Relaxed structures: P63/mmc Os(0001) on Pm-3n Nb3Pt(111)

7 cells of Os(0001) on 1 of Nb3Pt(111), with [1-540] along [10-1]; the film is strained by +1.1% and +1.1% in the plane and −0.3% along its normal. The learned potential PET-MAD placed the film on the substrate, for up to three pairs of terminations. DFT then relaxed up to 6 Å on each side of the interface, with the rest of the substrate held and the rest of the film rigid, and the same atoms of each slab alone.

The interface (Nb24Os42Pt8), relaxed in r2SCAN+rVV10:
74
Lattice="7.2961 0 0 -3.648 6.3186 0 0 0 38.4" pbc="T T F"
Pt -0.008 4.213 7.664
Nb 1.774 0.172 8.142
Nb 6.261 1.465 8.14
Nb 2.901 4.696 8.141
Pt 3.646 2.106 8.866
Nb 0.853 2.54 9.518
Nb -1.884 4.309 9.519
Nb 1.023 5.793 9.514
Pt 0.001 0.004 10.399
Nb 2.767 0.495 10.995
Nb 5.478 2.151 10.995
Nb 2.691 3.678 10.997
Pt -0.001 4.212 11.733
Nb 5.452 0.004 12.502
Nb 0.923 1.592 12.502
Nb 4.564 4.722 12.505
Pt 3.648 2.106 13.21
Nb -0.937 2.593 13.979
Nb 1.87 4.21 13.981
Nb -0.932 5.832 13.98
Pt 0.003 0.001 14.728
Nb 4.601 0.56 15.429
Nb 1.834 2.056 15.428
Nb 4.513 3.704 15.429
Pt 0 4.211 16.011
Nb 1.69 0.041 17.147
Nb 6.419 1.437 17.157
Nb 2.84 4.836 17.151
Pt 3.649 2.107 17.648
Nb 1.104 2.833 18.166
Nb -1.744 3.945 18.162
Nb 0.637 5.859 18.166
Os 3.048 0.655 20.145
Os 5.205 2.309 20.143
Os 2.694 3.351 20.143
Os 0.497 1.424 20.176
Os 0 4.212 20.187
Os -2.66 5.173 20.175
Os 2.167 6.032 20.173
Os 1.577 0.295 22.308
Os 6.25 1.215 22.308
Os 3.65 2.105 22.272
Os 1.058 2.998 22.265
Os -1.58 3.901 22.265
Os 3.117 4.803 22.308
Os 0.523 5.734 22.265
Os 3.128 0.604 24.421
Os 0.52 1.509 24.417
Os 5.211 2.408 24.42
Os 2.609 3.31 24.419
Os 0 4.212 24.39
Os -2.6 5.115 24.419
Os 2.083 6.015 24.418
Os 1.565 0.299 26.58
Os 6.255 1.202 26.58
Os 3.65 2.105 26.58
Os 1.044 3.007 26.58
Os -1.562 3.91 26.58
Os 3.128 4.813 26.58
Os 0.523 5.715 26.58
Os 3.13 0.599 28.75
Os 0.524 1.502 28.75
Os 5.215 2.404 28.75
Os 2.609 3.307 28.75
Os 0.003 4.21 28.75
Os -2.603 5.112 28.75
Os 2.088 6.015 28.75
Os 1.568 0.297 30.825
Os 6.258 1.2 30.825
Os 3.653 2.103 30.825
Os 1.047 3.005 30.825
Os -1.559 3.908 30.825
Os 3.132 4.811 30.825
Os 0.526 5.713 30.825

The strained slab of P63/mmc Os(0001) alone (Os42), relaxed in r2SCAN+rVV10:
42
Lattice="7.2961 0 0 -3.648 6.3186 0 0 0 24" pbc="T T F"
Os 3.126 0.606 6.702
Os 0.52 1.508 6.702
Os 5.21 2.411 6.702
Os 2.604 3.314 6.702
Os -0.001 4.216 6.702
Os -2.607 5.119 6.702
Os 2.083 6.022 6.702
Os 1.562 0.303 8.761
Os 6.252 1.206 8.761
Os 3.646 2.108 8.761
Os 1.041 3.011 8.761
Os -1.565 3.914 8.761
Os 3.125 4.816 8.761
Os 0.519 5.719 8.761
Os 3.124 0.605 10.9
Os 0.518 1.508 10.9
Os 5.209 2.411 10.9
Os 2.603 3.313 10.9
Os -0.003 4.216 10.9
Os -2.609 5.119 10.9
Os 2.082 6.021 10.9
Os 1.565 0.299 13.072
Os 6.256 1.202 13.072
Os 3.65 2.105 13.072
Os 1.044 3.007 13.072
Os -1.562 3.91 13.072
Os 3.129 4.813 13.072
Os 0.523 5.715 13.072
Os 3.13 0.599 15.242
Os 0.525 1.502 15.242
Os 5.215 2.404 15.242
Os 2.609 3.307 15.242
Os 0.003 4.21 15.242
Os -2.602 5.112 15.242
Os 2.088 6.015 15.242
Os 1.568 0.297 17.317
Os 6.259 1.2 17.317
Os 3.653 2.103 17.317
Os 1.047 3.005 17.317
Os -1.558 3.908 17.317
Os 3.132 4.811 17.317
Os 0.526 5.713 17.317

The interface (Nb24Os42Pt8), relaxed in r2SCAN+rVV10:
74
Lattice="7.2961 0 0 -3.648 6.3186 0 0 0 38.4" pbc="T T F"
Nb 1.712 0.264 7.664
Nb 6.216 1.357 7.666
Nb 3.013 4.706 7.662
Pt 3.644 2.106 8.271
Nb 0.807 2.616 8.905
Nb -1.799 4.307 8.908
Nb 0.985 5.72 8.899
Pt 0.003 0.003 9.903
Nb 2.764 0.491 10.409
Nb 5.481 2.147 10.41
Nb 2.691 3.681 10.411
Pt -0.002 4.213 11.194
Nb 5.438 0.004 11.935
Nb 0.93 1.607 11.933
Nb 4.572 4.71 11.939
Pt 3.648 2.106 12.648
Nb -0.914 2.634 13.412
Nb 1.824 4.212 13.414
Nb -0.912 5.794 13.412
Pt -0.002 0.003 14.138
Nb 4.546 0.554 14.925
Nb 1.849 2.107 14.922
Nb 4.545 3.665 14.927
Pt 0 4.213 15.629
Nb -0.922 1.677 16.309
Nb 2.656 4.692 16.305
Nb -1.742 6.281 16.305
Pt 3.646 2.11 17.337
Nb 1.026 2.693 17.939
Nb -1.832 4.087 17.94
Nb 0.801 5.867 17.937
Pt -0.001 0.003 18.043
Os 3.08 0.637 20.005
Os 5.197 2.351 20.002
Os 2.655 3.329 20.003
Os -0.004 4.21 20.005
Os 0.503 1.454 20.202
Os -2.648 5.152 20.201
Os 2.131 6.03 20.199
Os 3.646 2.107 22.148
Os 1.594 0.309 22.249
Os 6.223 1.229 22.249
Os 1.056 3.037 22.198
Os -1.552 3.882 22.196
Os 3.111 4.779 22.249
Os 0.486 5.719 22.195
Os 3.134 0.616 24.345
Os 0.516 1.517 24.34
Os 5.194 2.412 24.345
Os 2.607 3.297 24.345
Os -0.003 4.214 24.331
Os -2.601 5.112 24.34
Os 2.072 6.013 24.34
Os 1.56 0.301 26.508
Os 6.251 1.203 26.508
Os 3.645 2.106 26.508
Os 1.039 3.009 26.508
Os -1.567 3.911 26.508
Os 3.124 4.814 26.508
Os 0.518 5.717 26.508
Os 3.125 0.6 28.678
Os 0.52 1.503 28.678
Os 5.21 2.406 28.678
Os 2.604 3.308 28.678
Os -0.001 4.211 28.678
Os -2.607 5.114 28.678
Os 2.083 6.016 28.678
Os 1.564 0.299 30.753
Os 6.254 1.201 30.753
Os 3.648 2.104 30.753
Os 1.042 3.007 30.753
Os -1.563 3.909 30.753
Os 3.127 4.812 30.753
Os 0.521 5.715 30.753
